Relaxed structures: Ru on CdSe(0001)

The contact is strained to fit the semiconductor's face, in one or more orientations, and the learned potential PET-MAD chose the terminations. DFT then relaxed each cell, with the semiconductor's middle held.

A periodic cell with two interfaces (Cd48Ru133Se56), relaxed in r2SCAN:
237
Lattice="-2.1731 11.2916 0 -8.6923 -7.5277 0 0.4589 -1.498 41.1101" pbc="T T T"
Se -8.692 -5.019 1.332
Se -6.519 -1.255 1.332
Se -2.173 -1.255 1.332
Se -8.692 2.509 1.332
Se -4.346 2.509 1.332
Se -6.519 6.273 1.332
Se -2.173 6.273 1.332
Cd -6.519 -3.764 2.212
Cd -8.692 0 2.212
Cd -4.346 0 2.212
Cd 0 0 2.212
Cd -6.519 3.764 2.212
Cd -2.173 3.764 2.212
Cd -4.346 7.528 2.212
Se -6.519 -3.764 4.877
Se -8.692 0 4.877
Se -4.346 0 4.877
Se 0 0 4.877
Se -6.519 3.764 4.877
Se -2.173 3.764 4.877
Se -4.346 7.528 4.877
Cd -8.692 -5.019 5.757
Cd -6.519 -1.255 5.757
Cd -2.173 -1.255 5.757
Cd -8.692 2.509 5.757
Cd -4.346 2.509 5.757
Cd -6.519 6.273 5.757
Cd -2.173 6.273 5.757
Se -8.716 -4.975 8.413
Se -6.527 -1.311 8.449
Se -2.183 -1.208 8.441
Se -8.698 2.513 8.439
Se -4.323 2.502 8.417
Se -6.473 6.265 8.441
Se -2.23 6.333 8.401
Cd -8.701 -0.019 9.23
Cd 0.002 0.048 9.249
Cd -6.502 3.747 9.245
Cd -6.508 -3.826 9.294
Cd -4.371 0.009 9.303
Cd -2.193 3.842 9.257
Cd -4.385 7.6 9.421
Se -6.297 -4.58 11.912
Se -3.075 -2.631 11.94
Se -8.878 -0.066 11.942
Se -5.161 0.139 11.918
Se -2.068 3.401 11.928
Se -6.273 3.516 11.941
Se -3.192 6.479 11.945
Se -8.634 -7.314 11.954
Ru -5.722 1.793 13.644
Ru -7.43 -5.93 13.653
Ru -4.661 6.959 13.747
Ru -2.004 7.776 13.673
Ru -2.602 5.058 13.782
Ru -6.865 -3.351 13.948
Ru -1.845 -1.76 13.923
Ru -8.768 -1.589 13.908
Ru -6.261 -0.792 13.948
Ru -1.272 0.782 13.942
Ru -7.664 3.561 13.946
Ru -5.148 4.376 13.937
Ru -7.112 6.176 13.943
Ru -4.372 -2.554 13.996
Ru -3.774 0.022 13.959
Ru -8.218 1.024 13.98
Ru -3.178 2.559 13.961
Ru -10.157 2.769 13.954
Ru -0.68 3.362 13.952
Ru -8.465 -7.058 16.018
Ru -7.877 -4.495 15.998
Ru -5.384 -3.689 16.027
Ru -2.85 -2.898 16.007
Ru -7.336 -1.897 16.024
Ru -4.8 -1.104 16.027
Ru -2.275 -0.321 16.024
Ru -9.279 -0.13 15.988
Ru -6.734 0.692 15.997
Ru -4.255 1.469 16.003
Ru -1.707 2.244 16.018
Ru -8.688 2.461 16.039
Ru -6.177 3.262 16.026
Ru -3.655 4.043 15.985
Ru -1.15 4.842 15.967
Ru -8.139 5.023 15.981
Ru -5.581 5.837 15.977
Ru -3.086 6.627 15.982
Ru -2.505 9.157 15.966
Ru -7.432 -5.931 18.146
Ru -4.567 6.944 18.138
Ru -6.866 -3.35 18.153
Ru -4.339 -2.566 18.165
Ru -1.825 -1.772 18.191
Ru -8.805 -1.567 18.184
Ru -6.292 -0.775 18.171
Ru -3.768 0.025 18.169
Ru -1.256 0.807 18.164
Ru -8.239 0.998 18.167
Ru -5.722 1.803 18.154
Ru -3.205 2.592 18.162
Ru -10.179 2.784 18.173
Ru -0.687 3.389 18.156
Ru -7.664 3.576 18.181
Ru -5.144 4.379 18.176
Ru -2.632 5.171 18.154
Ru -7.087 6.149 18.172
Ru -2.059 7.742 18.151
Ru -8.46 -7.056 20.333
Ru -7.893 -4.481 20.332
Ru -5.377 -3.691 20.322
Ru -2.857 -2.896 20.334
Ru -7.319 -1.904 20.333
Ru -4.809 -1.11 20.328
Ru -2.29 -0.322 20.338
Ru -9.263 -0.118 20.344
Ru -6.755 0.673 20.346
Ru -4.234 1.466 20.325
Ru -1.718 2.256 20.313
Ru -8.691 2.45 20.304
Ru -6.177 3.252 20.346
Ru -3.659 4.043 20.315
Ru -1.147 4.833 20.303
Ru -8.122 5.032 20.34
Ru -5.602 5.826 20.315
Ru -3.09 6.619 20.344
Ru -2.515 9.187 20.321
Ru -7.429 -5.927 22.483
Ru -4.918 -5.136 22.511
Ru -6.86 -3.355 22.491
Ru -4.342 -2.56 22.509
Ru -1.829 -1.769 22.498
Ru -8.803 -1.564 22.505
Ru -6.294 -0.779 22.497
Ru -3.777 0.013 22.5
Ru -1.254 0.807 22.474
Ru -8.234 1.008 22.543
Ru -5.721 1.792 22.485
Ru -3.204 2.595 22.481
Ru -10.168 2.782 22.507
Ru -0.685 3.386 22.477
Ru -7.662 3.567 22.503
Ru -5.141 4.376 22.495
Ru -2.631 5.167 22.492
Ru -4.571 6.941 22.495
Ru -2.054 7.747 22.48
Ru -8.462 -7.058 24.633
Ru -7.88 -4.484 24.63
Ru -2.3 -0.321 24.626
Ru -4.234 1.47 24.632
Ru -1.714 2.259 24.608
Ru -3.651 4.054 24.633
Ru -1.138 4.837 24.625
Ru -5.949 -6.263 24.674
Ru -5.373 -3.685 24.651
Ru -2.85 -2.895 24.655
Ru -7.324 -1.901 24.673
Ru -4.801 -1.099 24.68
Ru -9.253 -0.115 24.694
Ru -6.757 0.681 24.694
Ru -8.692 2.445 24.691
Ru -6.168 3.244 24.676
Ru -5.603 5.828 24.651
Ru -3.078 6.611 24.686
Ru -2.509 9.199 24.673
Ru -4.909 -5.152 26.744
Ru -6.845 -3.364 26.743
Ru -4.354 -2.558 26.744
Ru -1.84 -1.775 26.746
Ru -1.261 0.812 26.687
Ru -3.187 2.593 26.692
Ru -0.69 3.372 26.682
Ru -5.14 4.39 26.741
Ru -4.563 6.956 26.74
Ru -7.446 -5.923 26.757
Ru -8.827 -1.595 26.767
Ru -6.307 -0.807 26.757
Ru -3.753 0.024 26.769
Ru -5.68 1.783 26.753
Ru -10.182 2.818 26.766
Ru -7.629 3.577 26.755
Ru -2.624 5.145 26.771
Ru -2.071 7.766 26.755
Ru -8.229 1.005 26.878
Se -8.626 -6.97 28.723
Se -4.077 1.576 28.722
Se -1.116 4.641 28.723
Se -5.782 -2.288 28.788
Se -6.605 4.775 28.788
Se -3.617 8.058 28.79
Cd -6.753 -4.868 29.26
Cd -3.193 -1.103 29.263
Cd -8.059 -0.666 29.273
Cd -9.769 1.69 29.281
Cd -6.872 1.994 29.271
Cd -3.88 5.222 29.264
Se -1.718 2.267 31.582
Se -6.187 -5.179 31.836
Se -8.232 -1.455 31.828
Se -3.754 -1.432 31.836
Se -10.374 2.243 31.831
Se -6.099 2.248 31.826
Se -3.898 5.879 31.836
Cd -8.39 -6.474 32.684
Cd -1.653 -2.854 32.664
Cd -6.007 -2.648 32.663
Cd -3.778 1.124 32.684
Cd -1.674 4.623 32.683
Cd -6.18 4.771 32.663
Cd -8.234 1.013 32.762
Se -8.233 -6.517 35.354
Se -6.06 -2.753 35.354
Se -1.714 -2.753 35.354
Se -8.233 1.011 35.354
Se -3.887 1.011 35.354
Se -6.06 4.775 35.354
Se -1.714 4.775 35.354
Cd -6.06 -5.262 36.233
Cd -8.233 -1.498 36.233
Cd -3.887 -1.498 36.233
Cd -10.406 2.266 36.233
Cd -6.06 2.266 36.233
Cd -1.714 2.266 36.233
Cd -3.887 6.03 36.233
Se -6.06 -5.262 38.898
Se -8.233 -1.498 38.898
Se -3.887 -1.498 38.898
Se -10.406 2.266 38.898
Se -6.06 2.266 38.898
Se -1.714 2.266 38.898
Se -3.887 6.03 38.898
Cd -8.233 -6.517 39.778
Cd -6.06 -2.753 39.778
Cd -1.714 -2.753 39.778
Cd -8.233 1.011 39.778
Cd -3.887 1.011 39.778
Cd -6.06 4.775 39.778
Cd -1.714 4.775 39.778

A periodic cell with two interfaces (Cd49Ru133Se57), relaxed in r2SCAN:
239
Lattice="-2.1731 11.2916 0 -8.6923 -7.5277 0 3.8557 -2.4501 41.0902" pbc="T T T"
Se -8.692 -5.019 1.332
Se -6.519 -1.255 1.332
Se -2.173 -1.255 1.332
Se -8.692 2.509 1.332
Se -4.346 2.509 1.332
Se -6.519 6.273 1.332
Se -2.173 6.273 1.332
Cd -6.519 -3.764 2.212
Cd -8.692 0 2.212
Cd -4.346 0 2.212
Cd 0 0 2.212
Cd -6.519 3.764 2.212
Cd -2.173 3.764 2.212
Cd -4.346 7.528 2.212
Se -6.519 -3.764 4.877
Se -8.692 0 4.877
Se -4.346 0 4.877
Se 0 0 4.877
Se -6.519 3.764 4.877
Se -2.173 3.764 4.877
Se -4.346 7.528 4.877
Cd -8.692 -5.019 5.757
Cd -6.519 -1.255 5.757
Cd -2.173 -1.255 5.757
Cd -8.692 2.509 5.757
Cd -4.346 2.509 5.757
Cd -6.519 6.273 5.757
Cd -2.173 6.273 5.757
Se -2.176 -1.344 8.431
Se -6.489 -1.234 8.417
Se -8.661 2.475 8.42
Se -0.007 2.452 8.408
Se -6.495 6.276 8.412
Se -2.254 6.291 8.441
Se -4.388 2.555 8.452
Cd -6.509 -3.779 9.108
Cd -8.733 -0.048 9.245
Cd 0.007 -0.065 9.267
Cd -4.284 -0.005 9.284
Cd -2.178 3.765 9.301
Cd -6.556 3.811 9.387
Cd -4.42 7.488 9.646
Se -6.719 -3.637 11.836
Se -3.675 -2.193 11.771
Se -0.253 -1.087 11.813
Se -7.833 0.137 11.832
Se -1.44 2.562 11.776
Se -8.113 4.321 11.787
Se -4.835 5.537 11.769
Se -4.444 1.107 11.867
Se -1.783 5.832 11.903
Ru -7.468 -7.701 13.576
Ru -6.312 -5.311 13.581
Ru -5.162 -2.904 13.589
Ru -4.011 -0.554 13.634
Ru -2.869 1.854 13.619
Ru -3.325 6.446 13.64
Ru -1.698 4.164 13.664
Ru -0.504 6.654 13.708
Ru -4.424 4.039 13.817
Ru -2.11 8.776 13.839
Ru -3.707 -5.095 13.875
Ru -7.808 -3.099 13.896
Ru -2.567 -2.713 13.897
Ru -6.664 -0.705 13.88
Ru -1.395 -0.35 13.858
Ru -8.12 1.449 13.885
Ru -5.544 1.691 13.909
Ru -0.254 2.035 13.874
Ru -7.02 3.813 13.902
Ru -2.992 3.361 15.815
Ru -7.552 -6.165 15.862
Ru -4.97 -5.941 15.922
Ru -6.444 -3.769 15.938
Ru -3.829 -3.568 15.919
Ru -7.935 -1.59 15.917
Ru -5.261 -1.409 15.857
Ru -2.674 -1.173 15.915
Ru -0.039 -1.002 15.921
Ru -6.773 0.794 15.946
Ru -4.155 0.984 15.941
Ru -1.541 1.179 15.892
Ru -8.282 2.976 15.943
Ru -0.386 3.572 15.909
Ru -4.481 5.541 15.894
Ru -1.877 5.739 15.927
Ru -3.336 7.891 15.902
Ru -0.727 8.112 15.888
Ru -5.622 3.175 15.956
Ru 1.21 -0.136 18.045
Ru -6.331 -5.291 18.054
Ru -3.69 -5.089 18.068
Ru -7.81 -3.113 18.093
Ru -5.186 -2.912 18.053
Ru -2.555 -2.713 18.07
Ru -6.67 -0.736 18.079
Ru -4.039 -0.537 18.06
Ru -1.409 -0.333 18.086
Ru -8.163 1.445 18.081
Ru -5.519 1.644 18.08
Ru -2.894 1.848 18.05
Ru -0.268 2.04 18.061
Ru -7.016 3.823 18.077
Ru -4.378 4.025 18.104
Ru -1.755 4.215 18.055
Ru -3.242 6.398 18.057
Ru -0.616 6.591 18.055
Ru -2.1 8.78 18.089
Ru -4.958 -5.948 20.223
Ru -6.436 -3.77 20.237
Ru -3.808 -3.568 20.216
Ru -1.184 -3.368 20.225
Ru -7.931 -1.587 20.218
Ru -5.29 -1.391 20.238
Ru -2.67 -1.195 20.228
Ru -0.037 -0.994 20.249
Ru -6.787 0.789 20.227
Ru -1.527 1.186 20.207
Ru 1.107 1.381 20.236
Ru -8.272 2.972 20.239
Ru -5.645 3.171 20.236
Ru -3.01 3.362 20.224
Ru -0.384 3.561 20.215
Ru -4.5 5.542 20.233
Ru -1.865 5.74 20.249
Ru -0.727 8.118 20.221
Ru -4.153 0.985 20.256
Ru -6.321 -5.294 22.389
Ru -3.694 -5.091 22.403
Ru -5.175 -2.914 22.396
Ru -2.558 -2.713 22.423
Ru 0.073 -2.507 22.411
Ru -6.665 -0.733 22.376
Ru -4.036 -0.535 22.404
Ru -1.407 -0.341 22.423
Ru 1.225 -0.134 22.384
Ru -8.156 1.451 22.405
Ru -5.526 1.647 22.393
Ru -2.891 1.838 22.395
Ru -0.268 2.035 22.377
Ru -7.012 3.824 22.431
Ru -4.389 4.019 22.416
Ru -1.753 4.219 22.389
Ru 0.879 4.414 22.407
Ru -3.24 6.405 22.356
Ru -0.602 6.596 22.39
Ru -6.442 -3.771 24.536
Ru -3.009 3.362 24.533
Ru -0.386 3.568 24.533
Ru -1.858 5.743 24.54
Ru 0.76 5.931 24.528
Ru -0.724 8.114 24.53
Ru -6.088 -8.319 24.586
Ru -4.956 -5.959 24.587
Ru -3.805 -3.565 24.588
Ru -1.18 -3.358 24.564
Ru -5.282 -1.399 24.565
Ru -2.668 -1.192 24.586
Ru -0.038 -0.997 24.593
Ru -6.791 0.787 24.55
Ru -4.154 0.983 24.593
Ru -1.533 1.175 24.564
Ru 1.115 1.387 24.554
Ru -5.65 3.17 24.578
Ru -4.491 5.53 24.556
Ru -6.324 -5.274 26.642
Ru -3.66 -5.099 26.647
Ru -6.662 -0.738 26.585
Ru 1.216 -0.101 26.648
Ru -8.169 1.439 26.648
Ru -5.552 1.619 26.649
Ru -0.268 2.039 26.585
Ru -1.743 4.234 26.649
Ru -3.237 6.407 26.586
Ru -0.599 6.586 26.642
Ru -5.192 -2.918 26.653
Ru -2.544 -2.726 26.716
Ru 0.092 -2.522 26.666
Ru -4.054 -0.529 26.707
Ru -1.396 -0.324 26.722
Ru -2.893 1.866 26.653
Ru -4.37 4.012 26.659
Ru 0.869 4.421 26.657
Ru -4.84 -7.465 26.751
Se -0.707 8.044 28.65
Se -2.247 -4.397 28.705
Se -6.497 -3.749 28.653
Se -5.655 0.041 28.703
Se -0.107 0.775 28.702
Se -2.953 3.402 28.651
Cd -0.49 5.079 29.054
Cd -3.338 -6.821 29.215
Cd -6.15 -6.493 29.215
Cd -4.104 -2.301 29.181
Cd -0.99 -1.889 29.183
Cd -2.909 0.601 29.175
Cd -7.206 2.202 29.213
Se -0.493 5.081 31.698
Se -2.682 -6.278 31.808
Se -4.765 -2.417 31.772
Se -0.554 -2.397 31.77
Se -2.678 1.239 31.765
Se 1.745 1.338 31.808
Se -7.061 1.364 31.807
Cd -2.657 3.782 32.631
Cd 1.714 3.858 32.632
Cd -0.534 7.604 32.632
Cd -4.84 -7.465 32.749
Cd -2.665 -3.75 32.68
Cd -4.88 0.087 32.681
Cd -0.451 0.089 32.68
Se -4.837 -7.469 35.334
Se -2.664 -3.705 35.334
Se -4.837 0.059 35.334
Se -0.49 0.059 35.334
Se -2.664 3.823 35.334
Se 1.683 3.823 35.334
Se -0.49 7.587 35.334
Cd -2.664 -6.214 36.213
Cd -4.837 -2.45 36.213
Cd -0.49 -2.45 36.213
Cd -7.01 1.314 36.213
Cd -2.664 1.314 36.213
Cd 1.683 1.314 36.213
Cd -0.49 5.078 36.213
Se -2.664 -6.214 38.878
Se -4.837 -2.45 38.878
Se -0.49 -2.45 38.878
Se -7.01 1.314 38.878
Se -2.664 1.314 38.878
Se 1.683 1.314 38.878
Se -0.49 5.078 38.878
Cd -4.837 -7.469 39.758
Cd -2.664 -3.705 39.758
Cd 1.683 -3.705 39.758
Cd -4.837 0.059 39.758
Cd -0.49 0.059 39.758
Cd -2.664 3.823 39.758
Cd 1.683 3.823 39.758
